Relaxed structures from a DFT study of an O vacancy in amorphous In-Ga-Zn oxide (In:Ga:Zn = 1:4:1)

They can include metastable forms and reference structures, such as a clean host or a free molecule. Learned potentials proposed many of the starting structures, and made any amorphous part.

A periodic cell (Ga48In12O101Zn12, charge +2), relaxed in r2SCAN:
173
Lattice="13.0809 0 0 0 13.0809 0 0 0 13.0809" pbc="T T T"
O 4.337 8.415 0.029
O 5.347 1.289 0.236
Ga 1.277 10.963 0.242
O 9.305 1.928 0.499
O 9.316 8.657 0.513
Zn 3.727 0.324 0.65
O 1.298 7.092 0.569
O 1.911 12.663 0.565
O 3.261 3.777 0.928
Ga 4.921 4.576 1.002
O 4.505 11.443 1.104
Ga 11.429 11.946 1.236
O 7.886 12.901 1.248
O 9.291 5.179 1.301
O 11.832 8.368 1.34
Zn 6.494 11.505 1.374
O 0.828 2.131 1.453
O 6.469 3.776 1.451
O 12.467 5.667 1.498
In 6.795 1.707 1.657
Ga 4.993 7.927 1.651
O 6.788 8.305 1.75
O 1.796 10.024 1.769
O 4.709 6.148 2.01
Ga 0.259 7.318 2.067
Ga 10.248 9.026 2.071
Ga 1.269 0.415 2.17
Ga 9.978 1.913 2.224
Ga 10.907 5.02 2.178
O 10.406 10.819 2.304
O 12.986 12.053 2.332
Ga 2.568 2.976 2.431
O 11.304 3.19 2.446
Ga 3.456 10.601 2.429
O 3.073 1.132 2.521
O 10.732 0.265 2.586
Zn 7.87 4.456 2.553
Zn 8.981 12.103 2.745
O 8.404 2.452 3.028
O 4.313 9.04 2.996
O 2.039 6.512 3.248
Zn 0.447 10.158 3.195
O 7.189 10.857 3.214
O 5.944 0.839 3.333
Ga 7.41 9.003 3.299
Ga 12.829 2.748 3.45
Ga 3.649 5.72 3.474
O 9.181 8.53 3.472
O 1.31 3.664 3.646
O 3.937 3.875 3.571
O 0.128 8.255 3.653
O 0.366 1.023 3.811
O 3.254 11.776 3.764
Ga 4.273 0.213 3.897
O 10.665 5.677 3.875
Ga 12.226 12.712 4.034
O 7.75 5.584 4.059
Zn 9.169 6.854 4.39
Zn 7.395 1.596 4.577
O 8.492 12.723 4.581
Ga 1.383 7.383 4.715
O 12.765 11.011 4.751
O 6.606 8.676 4.935
O 4.42 6.537 4.956
Ga 7.046 11.572 4.962
Ga 4.564 3.047 5.132
In 4.473 8.657 5.057
O 6.384 3.176 5.167
O 12.047 3.325 5.186
O 3.918 1.345 5.357
Ga 10.891 4.725 5.421
O 5.485 12.328 5.429
O 11.417 0.462 5.492
Zn 1.536 4.155 5.525
Ga 7.472 4.601 5.547
O 2.427 8.645 5.599
Ga 9.661 0.304 5.854
O 1.044 5.999 5.905
O 8.614 1.73 6.204
O 9.231 4.316 6.258
O 8.881 7.483 6.272
O 3.679 4.151 6.407
Ga 0.031 10.251 6.387
Ga 7.585 8.791 6.518
O 7.787 10.657 6.46
Ga 4.633 5.735 6.596
O 11.414 6.077 6.587
Ga 4.841 0.314 6.798
In 12.512 1.97 6.758
O 6.45 5.447 6.842
O 4.709 9.682 6.888
O 1.246 2.954 7
O 0.116 8.456 7.068
O 1.475 11.153 7.128
Ga 3.266 10.703 7.305
Ga 0.012 6.527 7.35
Ga 9.225 2.877 7.525
Zn 2.24 8.121 7.479
O 9.742 12.611 7.53
Ga 10.1 6.928 7.55
O 11.796 10.608 7.625
O 4.968 1.937 7.718
O 3.534 12.458 7.692
O 12.933 0.282 7.923
O 4.081 6.886 7.898
Ga 8.115 11.814 7.919
O 6.705 12.988 8.041
In 3.045 2.893 8.135
O 10.912 2.37 8.185
O 6.949 8.232 8.169
Ga 11.445 12.252 8.211
Ga 1.623 12.773 8.247
In 7.377 6.204 8.516
O 1.583 6.669 8.605
Ga 6.523 1.635 8.672
O 7.816 2.957 8.695
O 9.363 5.709 8.744
O 10.256 8.396 8.655
Zn 12.083 9.078 8.769
O 2.912 9.507 8.827
In 5.014 8.744 8.899
O 12.229 6.415 9.062
O 2.29 1.235 9.158
O 8.541 10.84 9.391
Ga 3.222 6.181 9.536
O 3.271 4.316 9.691
Ga 9.324 9.226 9.965
O 1.639 11.975 10.015
O 11.328 12.472 10.023
O 6.443 5.378 10.07
O 0.38 8.951 10.127
In 11.326 1.579 10.228
Ga 0.549 7.063 10.218
Ga 1.792 10.139 10.19
In 10.819 5.496 10.308
O 5.237 10.263 10.332
O 5.939 2.006 10.41
O 4.519 7.335 10.429
Zn 7.034 3.615 10.491
Ga 2.622 0.393 10.778
In 7.12 10.834 10.915
O 9.375 1.351 11.088
O 10.99 3.616 11.099
O 2.098 6.487 11.13
O 7.94 8.853 11.084
O 10.812 9.681 11.051
Ga 5.678 6.332 11.436
Ga 11.354 11.419 11.499
O 4.163 12.682 11.495
Ga 5.698 0.683 11.635
O 7.269 12.773 11.634
O 9.761 6.593 11.713
O 12.416 6.601 11.664
O 12.597 1.233 11.788
In 2.978 3.923 11.785
O 2.433 1.839 11.945
O 8.195 4.112 11.937
Ga 9.561 2.927 12.038
O 2.312 10.019 11.998
O 0.909 4.073 12.28
O 4.727 5.011 12.284
In 4.447 10.404 12.282
Zn 2.669 7.76 12.508
In 11.057 8.091 12.468
Ga 8.826 0.255 12.601
Ga 0.691 2.228 12.677
O 6.995 6.783 12.683
Ga 8.536 5.72 12.76
O 10.269 12.19 12.815
Ga 0.355 5.662 12.939
O 6.625 10.25 12.926
O 12.56 11.078 12.898
Ga 7.573 8.602 13.003

A periodic cell (Ga48In12O101Zn12, charge +2), relaxed in HSE06:
173
Lattice="13.0809 0 0 0 13.0809 0 0 0 13.0809" pbc="T T T"
O 4.312 8.414 0.043
O 5.358 1.261 0.242
Ga 1.283 10.984 0.239
O 9.359 1.92 0.491
O 9.299 8.652 0.501
O 1.275 7.086 0.584
O 1.911 12.679 0.558
Zn 3.734 0.308 0.665
O 3.27 3.756 0.934
Ga 4.916 4.567 1.006
O 4.506 11.428 1.091
Ga 11.43 11.949 1.236
O 7.887 12.916 1.242
O 9.279 5.179 1.317
O 11.798 8.382 1.322
O 0.837 2.139 1.43
Zn 6.502 11.503 1.358
O 6.456 3.759 1.461
O 12.424 5.681 1.482
In 6.779 1.7 1.67
Ga 4.985 7.916 1.653
O 6.774 8.312 1.741
O 1.805 10.053 1.766
O 4.73 6.136 2.017
Ga 0.19 7.336 2.035
Ga 1.256 0.435 2.149
Ga 10.216 9.038 2.054
Ga 9.985 1.907 2.223
Ga 10.89 5.013 2.196
O 10.397 10.822 2.287
O 12.986 12.064 2.325
Ga 2.565 2.972 2.439
Ga 3.471 10.596 2.429
O 3.061 1.125 2.531
O 11.3 3.191 2.477
O 10.733 0.262 2.59
Zn 7.857 4.446 2.562
Zn 8.98 12.111 2.742
O 8.402 2.434 3.009
O 4.312 9.029 2.998
Zn 0.46 10.157 3.193
O 7.186 10.858 3.211
O 5.939 0.844 3.339
O 2.084 6.473 3.268
Ga 7.392 9.007 3.291
O 9.16 8.523 3.45
Ga 12.818 2.755 3.485
Ga 3.69 5.706 3.495
O 3.939 3.861 3.587
O 0.15 8.241 3.625
O 1.308 3.649 3.655
O 0.356 1.03 3.791
O 3.303 11.759 3.772
Ga 4.276 0.214 3.909
O 10.662 5.671 3.892
Ga 12.236 12.714 4.029
O 7.763 5.561 4.082
Zn 9.163 6.858 4.393
Zn 7.401 1.597 4.577
O 8.504 12.705 4.584
Ga 1.394 7.357 4.691
O 12.771 11.012 4.741
O 6.596 8.692 4.93
O 4.462 6.527 4.973
Ga 7.051 11.569 4.96
Ga 4.572 3.042 5.146
In 4.466 8.64 5.053
O 6.39 3.172 5.189
O 12.046 3.332 5.216
O 3.926 1.343 5.366
Ga 10.887 4.732 5.444
O 5.512 12.349 5.441
O 11.431 0.463 5.488
Zn 1.523 4.163 5.534
Ga 7.477 4.594 5.573
O 2.429 8.613 5.585
Ga 9.679 0.287 5.843
O 1.014 6.003 5.902
O 8.642 1.718 6.184
O 9.236 4.302 6.28
O 8.877 7.509 6.272
O 3.695 4.146 6.423
Ga 0.037 10.262 6.38
Ga 7.566 8.796 6.516
O 7.779 10.657 6.464
Ga 4.644 5.729 6.614
O 11.396 6.092 6.602
Ga 4.841 0.315 6.804
In 12.522 1.971 6.773
O 6.458 5.438 6.868
O 4.691 9.657 6.883
O 1.248 2.954 7.006
O 0.111 8.468 7.06
O 1.488 11.151 7.111
Ga -0.001 6.547 7.348
Ga 3.272 10.698 7.306
Ga 9.232 2.845 7.52
Zn 2.24 8.112 7.469
O 9.75 12.595 7.518
Ga 10.088 6.961 7.554
O 11.813 10.627 7.618
O 4.96 1.93 7.734
O 3.541 12.447 7.685
O 12.947 0.275 7.903
O 4.063 6.875 7.903
Ga 8.117 11.818 7.914
O 6.715 12.992 8.046
In 3.041 2.9 8.142
O 10.918 2.346 8.188
O 6.919 8.222 8.155
Ga 11.454 12.262 8.209
Ga 1.634 12.767 8.237
In 7.367 6.218 8.53
O 1.565 6.673 8.601
Ga 6.516 1.628 8.68
O 7.83 2.925 8.691
O 10.256 8.425 8.657
Zn 12.091 9.086 8.746
O 9.35 5.761 8.757
O 2.911 9.507 8.825
In 4.999 8.736 8.902
O 2.308 1.228 9.136
O 12.219 6.428 9.068
O 8.521 10.85 9.393
Ga 3.202 6.184 9.54
O 3.249 4.32 9.699
Ga 9.332 9.26 9.966
O 1.654 11.98 10.002
O 11.338 12.48 10.02
O 6.469 5.361 10.079
O 0.38 8.968 10.114
In 11.311 1.586 10.228
Ga 0.539 7.084 10.213
Ga 1.795 10.147 10.186
In 10.811 5.511 10.299
O 5.234 10.239 10.346
O 5.961 1.995 10.421
O 4.537 7.308 10.414
Zn 7.072 3.598 10.485
Ga 2.643 0.399 10.757
In 7.107 10.83 10.912
O 9.374 1.359 11.092
O 10.97 3.631 11.067
O 2.088 6.529 11.12
O 7.953 8.867 11.08
O 10.808 9.694 11.068
Ga 5.678 6.304 11.43
Ga 11.36 11.431 11.502
O 4.171 12.691 11.48
Ga 5.709 0.672 11.639
O 7.277 12.758 11.64
O 9.77 6.571 11.731
O 12.411 6.622 11.664
O 12.583 1.279 11.773
In 2.979 3.917 11.789
O 2.421 1.854 11.905
Ga 9.576 2.929 12.042
O 8.2 4.099 11.96
O 2.311 10.037 11.993
O 0.923 4.092 12.288
O 4.715 5.005 12.29
In 4.444 10.383 12.286
Zn 2.64 7.77 12.527
In 11.031 8.092 12.457
Ga 8.834 0.259 12.601
Ga 0.696 2.241 12.662
O 6.999 6.78 12.665
Ga 8.534 5.711 12.769
O 10.28 12.201 12.814
Ga 0.336 5.67 12.935
O 6.615 10.241 12.914
O 12.57 11.103 12.895
Ga 7.562 8.597 12.989

A periodic cell (Ga48In12O101Zn12, charge +2), relaxed in r2SCAN:
173
Lattice="13.0809 0 0 0 13.0809 0 0 0 13.0809" pbc="T T T"
O 4.316 8.447 0.06
O 5.387 1.332 0.167
Ga 1.276 10.944 0.231
Zn 3.708 0.436 0.519
O 9.282 1.933 0.471
O 9.317 8.631 0.504
O 1.309 7.058 0.576
O 1.974 12.603 0.611
O 3.281 3.84 0.95
Ga 4.946 4.646 1.002
O 4.529 11.456 1.096
Ga 11.449 11.961 1.245
O 7.891 12.902 1.222
O 9.304 5.158 1.288
O 11.842 8.375 1.324
Zn 6.501 11.505 1.358
O 0.72 1.909 1.457
O 6.464 3.798 1.464
O 12.463 5.657 1.495
In 6.805 1.719 1.623
Ga 4.97 7.991 1.687
O 6.775 8.318 1.748
O 1.778 9.965 1.741
O 4.721 6.2 2.04
Ga 0.252 7.308 2.055
Ga 10.251 9.028 2.053
Ga 9.973 1.9 2.19
Ga 10.915 4.998 2.185
Ga 1.489 0.234 2.322
O 10.4 10.82 2.283
O 3.185 1.261 2.432
O 11.309 3.163 2.419
Ga 3.401 10.652 2.369
O 12.998 11.985 2.367
O 10.752 0.271 2.546
Ga 2.717 3.057 2.499
Zn 7.881 4.466 2.551
Zn 8.983 12.105 2.725
O 8.411 2.458 2.998
O 4.305 9.15 3.029
Ga 12.954 2.576 3.087
Zn 0.405 10.113 3.173
O 7.201 10.853 3.185
O 5.984 0.813 3.305
O 2.072 6.517 3.268
Ga 7.425 9.002 3.291
O 1.286 3.652 3.513
Ga 3.688 5.758 3.525
O 9.192 8.524 3.458
O 2.952 12.044 3.467
O 3.983 3.923 3.655
O 0.116 8.22 3.651
Ga 4.272 0.278 3.814
O 0.477 0.96 3.855
O 10.669 5.664 3.872
O 7.763 5.591 4.056
Ga 12.302 12.673 4.057
Zn 9.19 6.853 4.389
Zn 7.427 1.616 4.55
O 8.462 12.728 4.561
Ga 1.384 7.374 4.723
O 12.792 10.969 4.775
O 6.605 8.677 4.919
Ga 6.998 11.583 4.916
O 4.457 6.57 4.998
In 4.476 8.677 5.078
Ga 4.596 3.07 5.227
O 6.421 3.175 5.183
O 12.166 3.396 5.212
O 3.936 1.355 5.307
O 5.347 12.227 5.313
O 11.424 0.454 5.445
Zn 1.178 4.103 5.411
Ga 10.936 4.722 5.421
Ga 7.505 4.61 5.549
O 2.425 8.642 5.608
Ga 9.67 0.283 5.816
O 1.036 5.982 5.901
O 8.664 1.737 6.16
O 9.265 4.322 6.248
O 8.895 7.506 6.263
Ga 0.055 10.224 6.409
O 7.752 10.665 6.414
O 3.786 4.166 6.505
Ga 7.581 8.795 6.502
Ga 4.683 5.756 6.632
O 11.427 6.106 6.575
Ga 4.821 0.282 6.727
In 12.516 1.949 6.713
O 6.506 5.486 6.838
O 1.271 2.919 6.94
O 4.713 9.685 6.913
O 0.142 8.442 7.097
O 1.487 11.146 7.145
Ga 0.025 6.519 7.358
Ga 3.274 10.699 7.36
Ga 9.251 2.872 7.497
Ga 10.109 6.935 7.537
Zn 2.263 8.103 7.49
O 9.747 12.581 7.487
O 11.81 10.586 7.636
O 4.952 1.911 7.652
O 3.537 12.465 7.69
O 12.926 0.269 7.9
O 4.107 6.898 7.932
Ga 8.11 11.802 7.872
O 6.704 12.994 7.906
In 3.033 2.911 8.114
O 10.926 2.355 8.168
O 6.964 8.246 8.165
Ga 11.442 12.234 8.197
Ga 1.617 12.781 8.242
In 7.41 6.225 8.526
Ga 6.516 1.632 8.586
O 7.819 2.945 8.641
O 1.608 6.654 8.618
O 9.386 5.704 8.733
O 10.274 8.38 8.667
Zn 12.096 9.065 8.791
O 2.917 9.493 8.848
In 5.027 8.732 8.918
O 12.256 6.387 9.068
O 2.281 1.25 9.158
O 8.522 10.829 9.351
Ga 3.237 6.162 9.558
O 3.268 4.295 9.719
O 6.438 5.368 10.043
Ga 9.331 9.232 9.952
O 1.647 11.973 10.004
O 11.306 12.458 10.003
O 0.387 8.929 10.148
In 11.342 1.571 10.195
Ga 0.566 7.04 10.228
Ga 1.788 10.134 10.195
O 5.957 1.986 10.336
In 10.833 5.481 10.3
O 5.236 10.269 10.329
Zn 7.049 3.599 10.437
O 4.521 7.334 10.461
Ga 2.622 0.395 10.761
In 7.128 10.818 10.904
O 10.812 9.684 11.05
O 9.393 1.344 11.064
O 11.008 3.6 11.093
O 7.948 8.84 11.069
O 2.104 6.45 11.154
Ga 5.7 6.317 11.426
Ga 11.36 11.427 11.495
O 4.176 12.695 11.472
Ga 5.729 0.683 11.581
O 7.289 12.763 11.597
O 12.689 1.185 11.673
O 9.771 6.581 11.698
O 12.428 6.574 11.67
In 2.976 3.913 11.813
O 8.196 4.112 11.896
O 2.477 1.793 12.016
Ga 9.558 2.922 12.007
O 2.319 10.019 11.989
O 0.915 4.01 12.345
O 4.734 5.017 12.28
In 4.449 10.42 12.282
Zn 2.679 7.741 12.52
In 11.062 8.079 12.454
Ga 8.834 0.249 12.58
Ga 0.692 2.147 12.7
Ga 8.551 5.707 12.75
O 7.009 6.771 12.677
O 10.287 12.203 12.81
Ga 0.363 5.629 12.945
O 6.636 10.243 12.91
O 12.569 11.099 12.891
Ga 7.573 8.593 12.998

A periodic cell (Ga48In12O101Zn12, charge +2), relaxed in HSE06:
173
Lattice="13.0809 0 0 0 13.0809 0 0 0 13.0809" pbc="T T T"
O 4.309 8.408 0.059
O 5.377 1.276 0.209
Ga 1.286 10.955 0.228
O 9.348 1.918 0.46
O 9.299 8.642 0.49
Zn 3.752 0.315 0.605
O 1.278 7.071 0.595
O 1.95 12.634 0.561
O 3.31 3.746 0.97
Ga 4.942 4.596 1
O 4.523 11.424 1.073
Ga 11.438 11.951 1.225
O 7.894 12.913 1.22
O 9.272 5.183 1.311
O 11.795 8.393 1.305
Zn 6.513 11.497 1.341
O 0.589 1.96 1.367
O 6.469 3.764 1.449
O 12.411 5.679 1.472
In 6.788 1.701 1.646
Ga 4.986 7.923 1.669
O 6.777 8.313 1.735
O 1.816 10.019 1.748
O 4.769 6.138 2.048
Ga 0.161 7.341 2.014
Ga 10.211 9.042 2.04
Ga 1.309 0.365 2.145
Ga 9.975 1.897 2.192
Ga 10.877 5.021 2.198
O 10.39 10.825 2.264
O 12.993 12.014 2.321
Ga 3.47 10.604 2.403
O 3.077 1.161 2.482
Ga 2.769 3.004 2.549
O 11.272 3.194 2.451
O 10.752 0.267 2.553
Zn 7.856 4.453 2.564
Zn 8.984 12.113 2.722
O 8.402 2.432 2.985
O 4.324 9.055 3.008
Ga 12.93 2.638 3.069
Zn 0.471 10.135 3.183
O 7.194 10.858 3.19
O 5.954 0.841 3.32
O 2.151 6.446 3.296
Ga 7.4 9.007 3.283
O 9.166 8.524 3.441
O 1.309 3.627 3.501
Ga 3.761 5.718 3.557
O 0.171 8.216 3.613
O 4.017 3.874 3.688
O 3.231 11.828 3.683
O 0.416 0.997 3.771
Ga 4.298 0.214 3.897
O 10.666 5.681 3.888
Ga 12.28 12.697 4.02
O 7.77 5.567 4.081
Zn 9.174 6.863 4.395
Zn 7.422 1.606 4.559
O 8.502 12.704 4.563
Ga 1.417 7.335 4.683
O 12.798 10.993 4.738
O 6.604 8.714 4.925
Ga 7.05 11.565 4.939
O 4.527 6.547 5.017
In 4.476 8.653 5.063
O 6.439 3.168 5.223
O 12.165 3.419 5.231
Ga 4.621 3.038 5.272
O 11.444 0.46 5.446
O 3.949 1.335 5.353
Zn 1.161 4.109 5.405
Ga 10.932 4.739 5.438
O 5.48 12.307 5.403
Ga 7.513 4.607 5.583
O 2.437 8.601 5.584
Ga 9.693 0.276 5.813
O 1 5.987 5.888
O 8.675 1.717 6.153
O 9.274 4.307 6.267
O 8.885 7.522 6.268
Ga 0.062 10.249 6.376
O 7.783 10.663 6.446
O 3.814 4.153 6.53
Ga 7.572 8.803 6.512
O 11.406 6.127 6.588
In 12.528 1.956 6.712
Ga 4.701 5.745 6.659
Ga 4.851 0.288 6.791
O 1.275 2.922 6.935
O 6.52 5.473 6.88
O 4.694 9.66 6.894
O 0.139 8.466 7.07
O 1.5 11.156 7.108
Ga 0.009 6.549 7.343
Ga 3.276 10.698 7.329
Ga 9.249 2.846 7.49
Ga 10.098 6.97 7.545
Zn 2.26 8.101 7.47
O 9.763 12.583 7.485
O 11.822 10.612 7.595
O 4.963 1.914 7.702
O 3.55 12.447 7.697
O 12.948 0.271 7.877
O 4.083 6.889 7.934
Ga 8.127 11.819 7.893
O 6.722 12.994 7.997
In 3.024 2.921 8.122
O 10.927 2.336 8.152
O 6.931 8.242 8.161
Ga 11.464 12.248 8.181
Ga 1.635 12.78 8.229
Ga 6.523 1.632 8.64
In 7.398 6.247 8.555
O 1.579 6.665 8.602
O 7.843 2.922 8.659
O 10.262 8.43 8.651
Zn 12.098 9.085 8.742
O 9.371 5.764 8.753
O 2.912 9.502 8.83
In 5.002 8.728 8.91
O 2.307 1.242 9.132
O 12.23 6.429 9.064
O 8.518 10.852 9.376
Ga 3.203 6.174 9.557
O 3.236 4.31 9.724
Ga 9.338 9.268 9.955
O 1.656 11.981 9.992
O 11.311 12.457 9.986
O 6.46 5.364 10.067
O 0.379 8.967 10.117
In 11.298 1.575 10.16
Ga 0.543 7.083 10.21
Ga 1.794 10.148 10.181
In 10.825 5.504 10.293
O 5.232 10.241 10.342
O 5.977 1.994 10.385
Zn 7.084 3.6 10.447
O 4.526 7.316 10.44
Ga 2.633 0.405 10.748
In 7.11 10.822 10.899
O 9.378 1.353 11.06
O 10.986 3.62 11.053
O 2.078 6.517 11.133
O 7.957 8.859 11.065
O 10.809 9.695 11.063
Ga 5.677 6.301 11.427
Ga 11.37 11.436 11.482
O 4.171 12.709 11.468
Ga 5.722 0.676 11.606
O 12.644 1.234 11.618
O 7.283 12.752 11.618
O 9.772 6.564 11.719
O 12.414 6.612 11.663
In 2.98 3.894 11.811
O 2.418 1.833 11.943
O 8.208 4.099 11.928
Ga 9.579 2.923 12.009
O 2.319 10.023 11.982
O 0.928 4.064 12.331
O 4.698 5.017 12.294
In 4.45 10.367 12.283
In 11.027 8.088 12.442
Zn 2.641 7.76 12.533
Ga 8.839 0.255 12.575
Ga 0.653 2.206 12.611
O 7.001 6.771 12.659
Ga 8.537 5.703 12.758
O 10.294 12.21 12.795
Ga 0.339 5.662 12.932
O 6.622 10.232 12.9
O 12.58 11.11 12.876
Ga 7.563 8.588 12.979

A periodic cell (Ga48In12O101Zn12, charge +2), relaxed in r2SCAN:
173
Lattice="13.0809 0 0 0 13.0809 0 0 0 13.0809" pbc="T T T"
Ga 7.572 8.525 0.033
Zn 3.621 0.511 0.078
Ga 1.258 10.883 0.125
O 1.919 12.616 0.129
O 4.399 8.498 0.171
O 9.137 1.853 0.5
O 9.338 8.422 0.571
O 1.498 7.128 0.726
O 0.044 1.805 1.044
O 3.509 3.678 0.971
Ga 4.972 4.796 1.065
O 7.9 12.815 1.124
In 6.922 1.871 1.282
O 9.348 5.179 1.255
O 11.914 8.439 1.339
O 6.517 3.963 1.414
O 4.536 11.394 1.435
Zn 6.455 11.556 1.391
O 12.536 5.727 1.506
Ga 11.243 12.074 1.474
Ga 1.085 0.334 1.569
O 13.018 11.762 1.561
O 1.814 9.992 1.693
Ga 4.942 8.051 1.836
O 6.753 8.414 1.889
O 3.035 1.127 2.036
Ga 10.968 5.017 2.114
Ga 10.277 8.967 2.08
Ga 9.847 1.935 2.218
O 4.576 6.252 2.172
Ga 0.353 7.341 2.16
O 11.199 3.161 2.381
O 10.338 10.759 2.37
Ga 2.873 2.947 2.497
Zn 7.899 4.583 2.534
O 10.461 0.275 2.584
Ga 3.333 10.578 2.552
O 5.848 0.857 2.809
Zn 8.902 12.086 2.761
Zn 0.26 10.204 2.941
Ga 12.837 2.448 2.963
O 8.297 2.532 2.96
O 1.214 3.543 2.983
O 4.189 9.07 3.232
O 0.524 0.758 3.347
Ga 4.206 0.274 3.411
Ga 7.498 9.053 3.429
O 7.439 10.958 3.433
O 9.239 8.453 3.501
O 1.823 6.394 3.568
Ga 3.563 5.767 3.661
O 0.126 8.366 3.675
O 2.864 12.015 3.73
O 3.786 3.901 3.839
O 10.735 5.555 3.869
O 7.696 5.659 4.048
Zn 7.078 1.567 4.207
Zn 9.256 6.752 4.393
Zn 0.925 4.707 4.463
O 0.238 11.176 4.63
Ga 1.285 12.717 4.624
O 12.415 3.288 4.843
O 3.801 1.282 4.952
O 6.329 3.154 4.979
O 6.632 8.581 4.996
O 8.209 0.219 5.096
O 4.429 6.487 5.115
Ga 1.097 7.573 5.082
O 5.406 12.232 5.069
Ga 7.129 11.688 5.167
Ga 10.906 4.363 5.275
In 4.498 8.602 5.277
Ga 4.551 2.928 5.43
Ga 7.401 4.567 5.463
O 2.484 8.58 5.831
O 0.832 5.914 5.904
O 9.155 4.218 6.016
O 1.168 0.626 6.177
Ga 0.117 10.3 6.232
O 9.02 7.358 6.269
Ga 4.644 0.189 6.375
O 7.933 10.513 6.404
Ga 9.19 0.999 6.492
O 10.617 2.188 6.544
Ga 7.687 8.637 6.533
In 12.74 2.062 6.639
O 0.066 8.492 6.645
O 3.671 4.059 6.655
Ga 4.597 5.66 6.74
O 11.388 5.412 6.776
O 6.418 5.238 6.891
O 4.766 9.724 7.043
O 5.173 1.793 7.1
O 1.47 11.13 7.168
O 11.743 10.607 7.353
Ga 10.133 6.568 7.519
Ga 3.256 10.65 7.536
O 9.696 12.641 7.519
O 8.216 2.169 7.626
O 0.639 3.647 7.627
Ga 0.129 5.452 7.571
O 3.553 12.463 7.573
Zn 1.87 8.221 7.716
Ga 9.597 3.48 7.77
O 6.8 12.703 7.799
Ga 8.217 11.58 7.917
Ga 1.662 12.919 7.905
O 4.252 6.787 8.109
O 12.456 0.576 8.161
Ga 6.608 1.411 8.199
O 7.001 8.082 8.176
Ga 11.363 12.144 8.163
In 2.605 3.275 8.274
Zn 12.001 8.918 8.331
O 9.206 5.295 8.585
In 7.231 6.051 8.603
O 1.595 6.483 8.557
O 10.316 8.019 8.675
O 2.068 1.412 8.88
In 5.041 8.744 8.975
O 2.835 9.517 8.976
O 10.745 3.216 9.238
O 12.289 6 9.162
O 8.64 10.518 9.314
Ga 3.247 6.262 9.678
O 0.332 8.866 9.674
O 1.572 12.139 9.8
O 6.233 1.819 9.922
O 3.257 4.39 9.881
In 11.462 1.32 9.951
Ga 9.34 8.889 9.974
O 11.218 12.221 9.984
Ga 0.489 7.04 10.143
O 6.482 5.164 10.245
Ga 1.486 10.284 10.308
O 5.345 10.283 10.348
In 10.904 5.036 10.376
Ga 1.748 0.759 10.628
O 4.625 7.374 10.554
In 7.265 10.675 10.923
O 0.092 1.51 11.142
Zn 6.725 3.387 11.055
O 2.076 6.734 11.116
O 7.924 8.64 11.119
O 10.706 9.466 11.119
O 9.817 1.265 11.219
Ga 6.09 0.608 11.329
Ga 11.425 11.145 11.422
O 7.666 12.667 11.356
Ga 5.762 6.329 11.495
O 9.866 6.431 11.543
O 2.906 1.698 11.714
O 8.49 4.05 11.719
O 12.536 6.633 11.723
O 0.061 10.685 11.817
In 3.117 3.753 11.918
O 2.486 9.982 11.922
Ga 9.754 2.827 12.146
O 11.406 3.648 12.099
O 4.844 12.581 12.06
O 1.084 4.151 12.41
O 4.686 5.13 12.357
In 4.558 10.463 12.351
O 6.163 2.056 12.47
Ga 12.996 2.721 12.532
In 11.078 7.926 12.497
Zn 2.714 7.96 12.498
Ga 9.001 0.094 12.564
Ga 8.637 5.644 12.671
O 7.073 6.675 12.788
O 10.536 12.077 12.821
Ga 0.541 5.801 12.971
O 6.749 10.228 12.965
